Relaxed structures from a DFT study of these cases:
- a 2-atom Rh cluster on Ru(0001), with a quarter layer of O in hcp hollows (2×2)
- a single Rh adatom on Ru(0001), with a quarter layer of O in hcp hollows (2×2)
- a 3-atom Rh cluster on Ru(0001), with a quarter layer of O in hcp hollows (2×2)
- a 4-atom Rh cluster on Ru(0001), with a quarter layer of O in hcp hollows (2×2)
- a 5-atom Rh cluster on Ru(0001), with a quarter layer of O in hcp hollows (2×2)
- a 6-atom Rh cluster on Ru(0001), with a quarter layer of O in hcp hollows (2×2)

They can include metastable forms and reference structures, such as a clean host or a free molecule. Learned potentials proposed many of the starting structures, and made any amorphous part.

A slab (O4Rh5Ru64), relaxed in r2SCAN+rVV10 with the first 32 atoms held:
73
Lattice="10.788 0 0 -5.394 9.3427 0 0 0 26" pbc="T T F"
Ru -0.004 1.56 2
Ru 2.693 1.56 2
Ru 5.39 1.56 2
Ru 8.087 1.56 2
Ru -1.353 3.896 2
Ru 1.344 3.896 2
Ru 4.041 3.896 2
Ru 6.738 3.896 2
Ru -2.701 6.231 2
Ru -0.004 6.231 2
Ru 2.693 6.231 2
Ru 5.39 6.231 2
Ru -4.05 8.567 2
Ru -1.353 8.567 2
Ru 1.344 8.567 2
Ru 4.041 8.567 2
Ru 1.344 0.781 4.126
Ru 4.041 0.781 4.126
Ru 6.738 0.781 4.126
Ru 9.435 0.781 4.126
Ru -0.004 3.117 4.126
Ru 2.693 3.117 4.126
Ru 5.39 3.117 4.126
Ru 8.087 3.117 4.126
Ru -1.353 5.453 4.126
Ru 1.344 5.453 4.126
Ru 4.041 5.453 4.126
Ru 6.738 5.453 4.126
Ru -2.701 7.788 4.126
Ru -0.004 7.788 4.126
Ru 2.693 7.788 4.126
Ru 5.39 7.788 4.126
Ru -0.01 1.548 6.221
Ru 5.395 1.547 6.221
Ru -2.701 6.239 6.218
Ru 2.693 6.232 6.225
Ru -4.028 8.58 6.245
Ru -1.374 8.58 6.245
Ru 2.693 1.544 6.252
Ru 8.087 1.538 6.286
Ru -1.337 3.901 6.255
Ru 1.33 3.911 6.257
Ru 4.056 3.911 6.258
Ru 6.723 3.901 6.255
Ru 0.001 6.212 6.252
Ru 5.384 6.212 6.252
Ru 1.368 8.568 6.258
Ru 4.018 8.568 6.257
Ru 1.441 0.73 8.337
Ru 3.945 0.73 8.337
Ru 2.692 3.12 8.28
Ru -0.005 7.789 8.264
Ru 5.39 7.789 8.264
Ru -2.701 7.909 8.328
Ru 6.799 0.715 8.401
Ru 9.375 0.715 8.401
Ru 8.087 3.109 8.382
Ru 0.02 3.198 8.39
Ru 5.365 3.199 8.389
Ru -1.268 5.44 8.382
Ru 1.274 5.412 8.398
Ru 4.111 5.413 8.398
Ru 6.652 5.439 8.382
Ru 2.693 7.87 8.363
O 2.692 6.272 9.536
O 0.093 1.41 9.607
O 5.292 1.411 9.607
O -2.702 6.418 9.571
Rh 6.843 2.408 10.522
Rh 9.331 2.408 10.522
Rh -0.099 4.632 10.513
Rh 5.485 4.631 10.513
Rh 8.087 4.555 10.54

A slab (O4Rh5Ru64, net moment 5.5 μB), relaxed in r2SCAN+rVV10 with the first 32 atoms held:
73
Lattice="10.788 0 0 -5.394 9.3427 0 0 0 26" pbc="T T F"
Ru -0.004 1.56 2
Ru 2.693 1.56 2
Ru 5.39 1.56 2
Ru 8.087 1.56 2
Ru -1.353 3.896 2
Ru 1.344 3.896 2
Ru 4.041 3.896 2
Ru 6.738 3.896 2
Ru -2.701 6.231 2
Ru -0.004 6.231 2
Ru 2.693 6.231 2
Ru 5.39 6.231 2
Ru -4.05 8.567 2
Ru -1.353 8.567 2
Ru 1.344 8.567 2
Ru 4.041 8.567 2
Ru 1.344 0.781 4.126
Ru 4.041 0.781 4.126
Ru 6.738 0.781 4.126
Ru 9.435 0.781 4.126
Ru -0.004 3.117 4.126
Ru 2.693 3.117 4.126
Ru 5.39 3.117 4.126
Ru 8.087 3.117 4.126
Ru -1.353 5.453 4.126
Ru 1.344 5.453 4.126
Ru 4.041 5.453 4.126
Ru 6.738 5.453 4.126
Ru -2.701 7.788 4.126
Ru -0.004 7.788 4.126
Ru 2.693 7.788 4.126
Ru 5.39 7.788 4.126
Ru -0.006 1.555 6.222
Ru 5.388 1.557 6.22
Ru -1.337 3.904 6.249
Ru 1.328 3.904 6.248
Ru -2.693 6.241 6.22
Ru -0.005 6.205 6.243
Ru 2.682 6.242 6.22
Ru 2.701 1.54 6.265
Ru 8.076 1.541 6.265
Ru 4.062 3.896 6.257
Ru 6.717 3.895 6.257
Ru 5.389 6.216 6.256
Ru -4.029 8.582 6.281
Ru -1.369 8.585 6.255
Ru 1.36 8.586 6.255
Ru 4.02 8.582 6.28
Ru 2.69 3.116 8.273
Ru 8.09 3.116 8.273
Ru -0.005 3.228 8.335
Ru -1.256 5.391 8.329
Ru 1.245 5.391 8.329
Ru -0.004 7.783 8.255
Ru 5.389 7.801 8.347
Ru 3.958 0.733 8.364
Ru 6.817 0.734 8.364
Ru 1.424 0.76 8.405
Ru 9.351 0.759 8.405
Ru 5.389 3.204 8.408
Ru 4.094 5.386 8.375
Ru 6.682 5.385 8.375
Ru -2.676 7.872 8.393
Ru 2.667 7.873 8.393
O 5.388 1.509 9.5
O -0.006 1.679 9.597
O -2.546 6.206 9.575
O 2.535 6.206 9.574
Rh 5.388 4.776 10.514
Rh 4.112 7.037 10.564
Rh 6.665 7.037 10.563
Rh 5.387 9.262 10.567
Rh 5.388 7.785 12.52

A slab (O4Rh5Ru64, net moment 3.5 μB), relaxed in r2SCAN+rVV10 with the first 32 atoms held:
73
Lattice="10.788 0 0 -5.394 9.3427 0 0 0 26" pbc="T T F"
Ru -0.004 1.56 2
Ru 2.693 1.56 2
Ru 5.39 1.56 2
Ru 8.087 1.56 2
Ru -1.353 3.896 2
Ru 1.344 3.896 2
Ru 4.041 3.896 2
Ru 6.738 3.896 2
Ru -2.701 6.231 2
Ru -0.004 6.231 2
Ru 2.693 6.231 2
Ru 5.39 6.231 2
Ru -4.05 8.567 2
Ru -1.353 8.567 2
Ru 1.344 8.567 2
Ru 4.041 8.567 2
Ru 1.344 0.781 4.126
Ru 4.041 0.781 4.126
Ru 6.738 0.781 4.126
Ru 9.435 0.781 4.126
Ru -0.004 3.117 4.126
Ru 2.693 3.117 4.126
Ru 5.39 3.117 4.126
Ru 8.087 3.117 4.126
Ru -1.353 5.453 4.126
Ru 1.344 5.453 4.126
Ru 4.041 5.453 4.126
Ru 6.738 5.453 4.126
Ru -2.701 7.788 4.126
Ru -0.004 7.788 4.126
Ru 2.693 7.788 4.126
Ru 5.39 7.788 4.126
Ru -0.008 1.558 6.23
Ru 2.674 1.565 6.238
Ru 8.098 1.561 6.247
Ru 4.043 3.91 6.241
Ru 6.729 3.902 6.238
Ru -2.704 6.224 6.228
Ru 2.698 6.228 6.211
Ru -1.358 8.547 6.241
Ru 1.356 8.548 6.232
Ru 5.388 1.576 6.253
Ru -1.349 3.894 6.268
Ru 1.334 3.895 6.269
Ru -0.007 6.214 6.273
Ru 5.385 6.216 6.264
Ru -4.036 8.582 6.265
Ru 4.034 8.574 6.263
Ru 6.817 0.697 8.307
Ru 4.01 0.759 8.331
Ru 2.741 3.095 8.303
Ru 7.991 3.064 8.346
Ru -0.004 7.778 8.346
Ru 5.42 7.806 8.315
Ru 9.351 0.719 8.371
Ru 1.362 0.77 8.419
Ru -0.033 3.208 8.364
Ru 5.373 3.243 8.425
Ru -1.261 5.388 8.367
Ru 1.266 5.385 8.368
Ru 4.11 5.423 8.359
Ru 6.649 5.454 8.353
Ru -2.698 7.821 8.392
Ru 2.709 7.829 8.355
O -0.117 1.629 9.528
O -2.679 6.126 9.514
O 2.691 6.194 9.53
O 6.704 3.103 9.941
Rh 5.484 1.544 10.315
Rh 2.83 1.583 10.411
Rh 1.31 8.621 10.413
Rh -1.26 8.663 10.43
Rh -3.868 8.666 10.482

A slab (O4Rh5Ru64), relaxed in RPBE with the first 32 atoms held:
73
Lattice="10.788 0 0 -5.394 9.3427 0 0 0 26" pbc="T T F"
Ru -0.004 1.56 2
Ru 2.693 1.56 2
Ru 5.39 1.56 2
Ru 8.087 1.56 2
Ru -1.353 3.896 2
Ru 1.344 3.896 2
Ru 4.041 3.896 2
Ru 6.738 3.896 2
Ru -2.701 6.231 2
Ru -0.004 6.231 2
Ru 2.693 6.231 2
Ru 5.39 6.231 2
Ru -4.05 8.567 2
Ru -1.353 8.567 2
Ru 1.344 8.567 2
Ru 4.041 8.567 2
Ru 1.344 0.781 4.126
Ru 4.041 0.781 4.126
Ru 6.738 0.781 4.126
Ru 9.435 0.781 4.126
Ru -0.004 3.117 4.126
Ru 2.693 3.117 4.126
Ru 5.39 3.117 4.126
Ru 8.087 3.117 4.126
Ru -1.353 5.453 4.126
Ru 1.344 5.453 4.126
Ru 4.041 5.453 4.126
Ru 6.738 5.453 4.126
Ru -2.701 7.788 4.126
Ru -0.004 7.788 4.126
Ru 2.693 7.788 4.126
Ru 5.39 7.788 4.126
Ru 8.087 1.546 6.345
Ru -0.009 1.552 6.264
Ru 2.693 1.55 6.298
Ru 5.395 1.552 6.264
Ru -1.343 3.898 6.318
Ru 1.331 3.909 6.312
Ru 4.054 3.909 6.312
Ru 6.729 3.898 6.318
Ru -2.701 6.236 6.262
Ru -0.001 6.213 6.306
Ru 2.693 6.233 6.261
Ru 5.386 6.213 6.306
Ru -4.034 8.579 6.289
Ru -1.368 8.579 6.289
Ru 1.365 8.568 6.306
Ru 4.021 8.568 6.306
Ru -0.005 7.788 8.347
Ru 5.39 7.788 8.347
Ru 1.427 0.737 8.419
Ru 3.959 0.737 8.419
Ru 2.693 3.119 8.37
Ru -2.701 7.897 8.403
Ru 6.787 0.715 8.498
Ru 9.387 0.715 8.498
Ru 8.087 3.108 8.491
Ru 0.019 3.185 8.498
Ru 5.367 3.185 8.497
Ru -1.281 5.447 8.495
Ru 1.288 5.421 8.498
Ru 4.098 5.421 8.498
Ru 6.666 5.447 8.495
Ru 2.693 7.857 8.451
O 2.693 6.281 9.69
O -2.701 6.452 9.727
O 0.104 1.327 9.788
O 5.281 1.328 9.788
Rh 6.827 2.382 10.681
Rh 9.348 2.383 10.681
Rh -0.061 4.64 10.653
Rh 5.446 4.639 10.653
Rh 8.087 4.558 10.704

A slab (O4Rh5Ru64), relaxed in PBEsol with the first 32 atoms held:
73
Lattice="10.788 0 0 -5.394 9.3427 0 0 0 26" pbc="T T F"
Ru -0.004 1.56 2
Ru 2.693 1.56 2
Ru 5.39 1.56 2
Ru 8.087 1.56 2
Ru -1.353 3.896 2
Ru 1.344 3.896 2
Ru 4.041 3.896 2
Ru 6.738 3.896 2
Ru -2.701 6.231 2
Ru -0.004 6.231 2
Ru 2.693 6.231 2
Ru 5.39 6.231 2
Ru -4.05 8.567 2
Ru -1.353 8.567 2
Ru 1.344 8.567 2
Ru 4.041 8.567 2
Ru 1.344 0.781 4.126
Ru 4.041 0.781 4.126
Ru 6.738 0.781 4.126
Ru 9.435 0.781 4.126
Ru -0.004 3.117 4.126
Ru 2.693 3.117 4.126
Ru 5.39 3.117 4.126
Ru 8.087 3.117 4.126
Ru -1.353 5.453 4.126
Ru 1.344 5.453 4.126
Ru 4.041 5.453 4.126
Ru 6.738 5.453 4.126
Ru -2.701 7.788 4.126
Ru -0.004 7.788 4.126
Ru 2.693 7.788 4.126
Ru 5.39 7.788 4.126
Ru -0.008 1.548 6.216
Ru 2.693 1.546 6.246
Ru 5.393 1.548 6.216
Ru -1.337 3.901 6.243
Ru 6.723 3.901 6.243
Ru -2.701 6.24 6.214
Ru 0.002 6.214 6.245
Ru 2.693 6.232 6.218
Ru 5.384 6.214 6.245
Ru -4.031 8.58 6.239
Ru -1.372 8.58 6.239
Ru 1.366 8.567 6.25
Ru 4.02 8.567 6.25
Ru 8.087 1.538 6.272
Ru 1.332 3.91 6.251
Ru 4.053 3.91 6.251
Ru 1.432 0.735 8.324
Ru 3.953 0.735 8.324
Ru 2.693 3.121 8.273
Ru 8.087 3.111 8.347
Ru -0.005 7.789 8.255
Ru 5.39 7.789 8.255
Ru -2.701 7.903 8.315
Ru 2.693 7.861 8.346
Ru 6.795 0.718 8.384
Ru 9.379 0.718 8.385
Ru 0.018 3.19 8.376
Ru 5.367 3.19 8.377
Ru -1.273 5.443 8.368
Ru 1.275 5.413 8.386
Ru 4.11 5.413 8.386
Ru 6.659 5.443 8.368
O 2.693 6.269 9.516
O 0.084 1.406 9.601
O 5.302 1.406 9.6
O -2.701 6.414 9.561
Rh 6.844 2.407 10.487
Rh 9.329 2.407 10.487
Rh -0.11 4.627 10.484
Rh 5.496 4.627 10.484
Rh 8.087 4.555 10.5

A slab (O4Rh5Ru64), relaxed in RPBE with the first 32 atoms held:
73
Lattice="10.788 0 0 -5.394 9.3427 0 0 0 26" pbc="T T F"
Ru -0.004 1.56 2
Ru 2.693 1.56 2
Ru 5.39 1.56 2
Ru 8.087 1.56 2
Ru -1.353 3.896 2
Ru 1.344 3.896 2
Ru 4.041 3.896 2
Ru 6.738 3.896 2
Ru -2.701 6.231 2
Ru -0.004 6.231 2
Ru 2.693 6.231 2
Ru 5.39 6.231 2
Ru -4.05 8.567 2
Ru -1.353 8.567 2
Ru 1.344 8.567 2
Ru 4.041 8.567 2
Ru 1.344 0.781 4.126
Ru 4.041 0.781 4.126
Ru 6.738 0.781 4.126
Ru 9.435 0.781 4.126
Ru -0.004 3.117 4.126
Ru 2.693 3.117 4.126
Ru 5.39 3.117 4.126
Ru 8.087 3.117 4.126
Ru -1.353 5.453 4.126
Ru 1.344 5.453 4.126
Ru 4.041 5.453 4.126
Ru 6.738 5.453 4.126
Ru -2.701 7.788 4.126
Ru -0.004 7.788 4.126
Ru 2.693 7.788 4.126
Ru 5.39 7.788 4.126
Ru 5.39 1.558 6.246
Ru 2.69 1.55 6.327
Ru 8.089 1.55 6.326
Ru -0.004 1.565 6.279
Ru -1.334 3.895 6.293
Ru 1.326 3.895 6.293
Ru 4.047 3.889 6.297
Ru 6.733 3.889 6.296
Ru -2.691 6.239 6.279
Ru -0.004 6.204 6.293
Ru 2.682 6.239 6.279
Ru 5.39 6.226 6.282
Ru -4.055 8.584 6.316
Ru -1.355 8.586 6.294
Ru 1.347 8.586 6.293
Ru 4.047 8.584 6.315
Ru -0.004 7.784 8.332
Ru 2.682 3.166 8.373
Ru 8.098 3.166 8.373
Ru 4.064 5.41 8.416
Ru 6.715 5.41 8.416
Ru 1.418 0.77 8.512
Ru 3.974 0.778 8.452
Ru 6.806 0.778 8.452
Ru 9.362 0.77 8.512
Ru 5.39 3.193 8.489
Ru -0.004 3.253 8.453
Ru -1.373 5.461 8.484
Ru 1.363 5.461 8.484
Ru -2.642 7.841 8.47
Ru 2.636 7.84 8.469
Ru 5.389 7.759 8.467
O 5.39 1.534 9.656
O -0.004 1.585 9.755
O -1.823 6.756 10.005
O 1.81 6.759 10.003
Rh 5.389 4.878 10.61
Rh -3.771 6.881 10.577
Rh 3.759 6.878 10.578
Rh 5.387 9.051 10.724
Rh 5.388 7.138 12.392

A slab (O4Rh5Ru64), relaxed in PBEsol with the first 32 atoms held:
73
Lattice="10.788 0 0 -5.394 9.3427 0 0 0 26" pbc="T T F"
Ru -0.004 1.56 2
Ru 2.693 1.56 2
Ru 5.39 1.56 2
Ru 8.087 1.56 2
Ru -1.353 3.896 2
Ru 1.344 3.896 2
Ru 4.041 3.896 2
Ru 6.738 3.896 2
Ru -2.701 6.231 2
Ru -0.004 6.231 2
Ru 2.693 6.231 2
Ru 5.39 6.231 2
Ru -4.05 8.567 2
Ru -1.353 8.567 2
Ru 1.344 8.567 2
Ru 4.041 8.567 2
Ru 1.344 0.781 4.126
Ru 4.041 0.781 4.126
Ru 6.738 0.781 4.126
Ru 9.435 0.781 4.126
Ru -0.004 3.117 4.126
Ru 2.693 3.117 4.126
Ru 5.39 3.117 4.126
Ru 8.087 3.117 4.126
Ru -1.353 5.453 4.126
Ru 1.344 5.453 4.126
Ru 4.041 5.453 4.126
Ru 6.738 5.453 4.126
Ru -2.701 7.788 4.126
Ru -0.004 7.788 4.126
Ru 2.693 7.788 4.126
Ru 5.39 7.788 4.126
Ru -0.004 1.554 6.216
Ru 5.39 1.559 6.218
Ru -1.339 3.901 6.241
Ru 1.331 3.901 6.241
Ru 4.06 3.895 6.25
Ru 6.72 3.895 6.25
Ru -2.691 6.239 6.217
Ru -0.004 6.205 6.236
Ru 2.684 6.238 6.216
Ru 5.39 6.211 6.249
Ru -1.366 8.585 6.246
Ru 1.358 8.584 6.246
Ru 2.699 1.542 6.259
Ru 8.081 1.542 6.259
Ru -4.029 8.582 6.266
Ru 4.021 8.582 6.267
Ru -0.004 7.783 8.243
Ru 3.965 0.739 8.347
Ru 6.816 0.739 8.347
Ru 2.691 3.118 8.264
Ru 8.089 3.118 8.264
Ru -0.004 3.21 8.323
Ru -1.261 5.392 8.316
Ru 1.254 5.393 8.316
Ru 5.39 7.806 8.315
Ru 1.418 0.76 8.39
Ru 9.363 0.761 8.39
Ru 5.39 3.209 8.396
Ru 4.083 5.391 8.374
Ru 6.699 5.391 8.374
Ru -2.672 7.868 8.375
Ru 2.664 7.868 8.376
O 5.391 1.514 9.477
O -0.003 1.658 9.599
O -2.521 6.223 9.579
O 2.515 6.222 9.579
Rh 5.391 4.793 10.488
Rh 4.111 7.036 10.493
Rh 6.671 7.037 10.493
Rh 5.39 9.237 10.548
Rh 5.391 7.691 12.446

A slab (O4Rh6Ru64, net moment 1.9 μB), relaxed in r2SCAN+rVV10 with the first 32 atoms held:
74
Lattice="10.788 0 0 -5.394 9.3427 0 0 0 26" pbc="T T F"
Ru -0.004 1.56 2
Ru 2.693 1.56 2
Ru 5.39 1.56 2
Ru 8.087 1.56 2
Ru -1.353 3.896 2
Ru 1.344 3.896 2
Ru 4.041 3.896 2
Ru 6.738 3.896 2
Ru -2.701 6.231 2
Ru -0.004 6.231 2
Ru 2.693 6.231 2
Ru 5.39 6.231 2
Ru -4.05 8.567 2
Ru -1.353 8.567 2
Ru 1.344 8.567 2
Ru 4.041 8.567 2
Ru 1.344 0.781 4.126
Ru 4.041 0.781 4.126
Ru 6.738 0.781 4.126
Ru 9.435 0.781 4.126
Ru -0.004 3.117 4.126
Ru 2.693 3.117 4.126
Ru 5.39 3.117 4.126
Ru 8.087 3.117 4.126
Ru -1.353 5.453 4.126
Ru 1.344 5.453 4.126
Ru 4.041 5.453 4.126
Ru 6.738 5.453 4.126
Ru -2.701 7.788 4.126
Ru -0.004 7.788 4.126
Ru 2.693 7.788 4.126
Ru 5.39 7.788 4.126
Ru -0.005 1.56 6.224
Ru 5.389 1.568 6.217
Ru 4.061 3.907 6.247
Ru 6.719 3.907 6.247
Ru -2.709 6.227 6.217
Ru 2.699 6.227 6.217
Ru 5.39 6.209 6.248
Ru 2.686 1.539 6.257
Ru 8.093 1.539 6.257
Ru -1.331 3.901 6.257
Ru 1.323 3.901 6.257
Ru -0.004 6.216 6.262
Ru -4.035 8.583 6.257
Ru -1.366 8.575 6.262
Ru 1.358 8.574 6.262
Ru 4.026 8.583 6.257
Ru 2.691 3.116 8.273
Ru 8.089 3.116 8.272
Ru 5.39 3.229 8.333
Ru 4.138 5.396 8.333
Ru 6.641 5.397 8.333
Ru 5.39 7.791 8.273
Ru 1.411 0.743 8.398
Ru 9.368 0.743 8.398
Ru 3.953 0.765 8.384
Ru 6.826 0.765 8.384
Ru -0.004 3.194 8.398
Ru -1.295 5.385 8.384
Ru 1.287 5.385 8.384
Ru -0.004 7.788 8.382
Ru -2.731 7.872 8.384
Ru 2.723 7.872 8.384
O -0.005 1.56 9.567
O 5.389 1.723 9.584
O -2.843 6.15 9.584
O 2.835 6.149 9.584
Rh -0.004 4.782 10.52
Rh -2.607 9.291 10.52
Rh 2.599 9.291 10.52
Rh -1.244 7.072 10.554
Rh 1.236 7.072 10.554
Rh -0.004 9.22 10.554

A slab (O4Rh6Ru64, net moment 6.8 μB), relaxed in r2SCAN+rVV10 with the first 32 atoms held:
74
Lattice="10.788 0 0 -5.394 9.3427 0 0 0 26" pbc="T T F"
Ru -0.004 1.56 2
Ru 2.693 1.56 2
Ru 5.39 1.56 2
Ru 8.087 1.56 2
Ru -1.353 3.896 2
Ru 1.344 3.896 2
Ru 4.041 3.896 2
Ru 6.738 3.896 2
Ru -2.701 6.231 2
Ru -0.004 6.231 2
Ru 2.693 6.231 2
Ru 5.39 6.231 2
Ru -4.05 8.567 2
Ru -1.353 8.567 2
Ru 1.344 8.567 2
Ru 4.041 8.567 2
Ru 1.344 0.781 4.126
Ru 4.041 0.781 4.126
Ru 6.738 0.781 4.126
Ru 9.435 0.781 4.126
Ru -0.004 3.117 4.126
Ru 2.693 3.117 4.126
Ru 5.39 3.117 4.126
Ru 8.087 3.117 4.126
Ru -1.353 5.453 4.126
Ru 1.344 5.453 4.126
Ru 4.041 5.453 4.126
Ru 6.738 5.453 4.126
Ru -2.701 7.788 4.126
Ru -0.004 7.788 4.126
Ru 2.693 7.788 4.126
Ru 5.39 7.788 4.126
Ru 0.006 1.564 6.218
Ru 5.384 1.559 6.218
Ru 1.321 3.907 6.246
Ru -2.694 6.241 6.218
Ru -0.007 6.207 6.246
Ru 2.683 6.228 6.216
Ru 2.699 1.538 6.262
Ru 8.073 1.541 6.264
Ru -1.341 3.904 6.252
Ru 4.064 3.9 6.255
Ru 6.714 3.895 6.264
Ru 5.39 6.215 6.26
Ru -4.027 8.581 6.284
Ru -1.369 8.585 6.261
Ru 1.357 8.586 6.255
Ru 4.027 8.576 6.26
Ru 2.688 3.117 8.265
Ru 8.086 3.118 8.284
Ru -0.01 3.227 8.333
Ru -1.262 5.394 8.333
Ru 1.24 5.393 8.325
Ru -0.007 7.785 8.265
Ru 5.402 7.796 8.348
Ru 3.968 0.74 8.366
Ru 6.807 0.738 8.408
Ru 1.43 0.759 8.399
Ru 9.348 0.763 8.382
Ru 5.386 3.201 8.408
Ru 4.1 5.384 8.376
Ru 6.677 5.388 8.383
Ru -2.678 7.876 8.399
Ru 2.662 7.878 8.376
O 5.351 1.538 9.537
O 0.049 1.693 9.586
O -2.56 6.214 9.586
O 2.556 6.154 9.553
Rh 5.387 4.78 10.524
Rh 2.783 9.294 10.524
Rh 4.104 7.048 10.574
Rh 6.673 7.037 10.597
Rh 5.38 9.277 10.598
Rh 5.401 7.795 12.55

A slab (O4Rh6Ru64, net moment 3.1 μB), relaxed in r2SCAN+rVV10 with the first 32 atoms held:
74
Lattice="10.788 0 0 -5.394 9.3427 0 0 0 26" pbc="T T F"
Ru -0.004 1.56 2
Ru 2.693 1.56 2
Ru 5.39 1.56 2
Ru 8.087 1.56 2
Ru -1.353 3.896 2
Ru 1.344 3.896 2
Ru 4.041 3.896 2
Ru 6.738 3.896 2
Ru -2.701 6.231 2
Ru -0.004 6.231 2
Ru 2.693 6.231 2
Ru 5.39 6.231 2
Ru -4.05 8.567 2
Ru -1.353 8.567 2
Ru 1.344 8.567 2
Ru 4.041 8.567 2
Ru 1.344 0.781 4.126
Ru 4.041 0.781 4.126
Ru 6.738 0.781 4.126
Ru 9.435 0.781 4.126
Ru -0.004 3.117 4.126
Ru 2.693 3.117 4.126
Ru 5.39 3.117 4.126
Ru 8.087 3.117 4.126
Ru -1.353 5.453 4.126
Ru 1.344 5.453 4.126
Ru 4.041 5.453 4.126
Ru 6.738 5.453 4.126
Ru -2.701 7.788 4.126
Ru -0.004 7.788 4.126
Ru 2.693 7.788 4.126
Ru 5.39 7.788 4.126
Ru 2.71 1.558 6.247
Ru 5.392 1.56 6.21
Ru 8.085 1.558 6.238
Ru -1.357 3.889 6.212
Ru 1.352 3.898 6.229
Ru 6.737 3.89 6.238
Ru -2.715 6.223 6.248
Ru 0.008 6.235 6.236
Ru 2.713 6.242 6.241
Ru 5.393 6.233 6.242
Ru -1.343 8.584 6.238
Ru -0.01 1.555 6.256
Ru 4.058 3.904 6.267
Ru -4.064 8.565 6.253
Ru 1.359 8.576 6.27
Ru 4.048 8.573 6.253
Ru 1.466 0.772 8.334
Ru 2.664 3.119 8.315
Ru 8.113 3.131 8.293
Ru 0.021 3.165 8.33
Ru -1.32 5.435 8.323
Ru 1.304 5.426 8.349
Ru -2.671 7.875 8.321
Ru 6.834 0.745 8.358
Ru 9.373 0.705 8.411
Ru 4.008 0.769 8.367
Ru 5.4 3.203 8.351
Ru 4.086 5.387 8.363
Ru 6.647 5.416 8.391
Ru 0.014 7.772 8.352
Ru 2.662 7.864 8.357
Ru 5.501 7.842 8.544
O 5.441 1.59 9.511
O 2.721 6.251 9.513
O 6.106 6.491 9.982
O 4.69 9.062 9.988
Rh 0.033 1.579 10.31
Rh -2.702 6.242 10.327
Rh 1.259 3.825 10.444
Rh -1.353 3.866 10.374
Rh -0.127 6.178 10.444
Rh -1.363 8.438 10.425

A slab (O4Rh6Ru64), relaxed in RPBE with the first 32 atoms held:
74
Lattice="10.788 0 0 -5.394 9.3427 0 0 0 26" pbc="T T F"
Ru -0.004 1.56 2
Ru 2.693 1.56 2
Ru 5.39 1.56 2
Ru 8.087 1.56 2
Ru -1.353 3.896 2
Ru 1.344 3.896 2
Ru 4.041 3.896 2
Ru 6.738 3.896 2
Ru -2.701 6.231 2
Ru -0.004 6.231 2
Ru 2.693 6.231 2
Ru 5.39 6.231 2
Ru -4.05 8.567 2
Ru -1.353 8.567 2
Ru 1.344 8.567 2
Ru 4.041 8.567 2
Ru 1.344 0.781 4.126
Ru 4.041 0.781 4.126
Ru 6.738 0.781 4.126
Ru 9.435 0.781 4.126
Ru -0.004 3.117 4.126
Ru 2.693 3.117 4.126
Ru 5.39 3.117 4.126
Ru 8.087 3.117 4.126
Ru -1.353 5.453 4.126
Ru 1.344 5.453 4.126
Ru 4.041 5.453 4.126
Ru 6.738 5.453 4.126
Ru -2.701 7.788 4.126
Ru -0.004 7.788 4.126
Ru 2.693 7.788 4.126
Ru 5.39 7.788 4.126
Ru 2.688 1.54 6.312
Ru 8.091 1.54 6.312
Ru -0.004 1.56 6.262
Ru 5.39 1.564 6.259
Ru -1.333 3.901 6.312
Ru 1.325 3.901 6.312
Ru 4.055 3.903 6.29
Ru 6.725 3.903 6.29
Ru -2.705 6.229 6.259
Ru -0.004 6.222 6.327
Ru 2.696 6.229 6.259
Ru 5.39 6.216 6.29
Ru -4.035 8.581 6.312
Ru -1.361 8.572 6.327
Ru 1.353 8.572 6.327
Ru 4.026 8.581 6.312
Ru 2.692 3.116 8.358
Ru 8.088 3.116 8.358
Ru 5.39 3.22 8.406
Ru 4.13 5.401 8.406
Ru 6.649 5.401 8.406
Ru 5.39 7.789 8.358
Ru 1.4 0.749 8.493
Ru 9.38 0.749 8.493
Ru 3.967 0.772 8.496
Ru 6.813 0.772 8.496
Ru -0.004 3.181 8.493
Ru -1.308 5.393 8.496
Ru 1.299 5.393 8.496
Ru -0.004 7.788 8.495
Ru -2.731 7.857 8.496
Ru 2.722 7.857 8.496
O -0.004 1.56 9.715
O 5.39 1.766 9.741
O -2.88 6.128 9.741
O 2.871 6.128 9.741
Rh -0.004 4.744 10.665
Rh -1.26 7.063 10.723
Rh 1.252 7.063 10.723
Rh -0.004 9.238 10.723
Rh -2.64 9.31 10.665
Rh 2.632 9.31 10.665
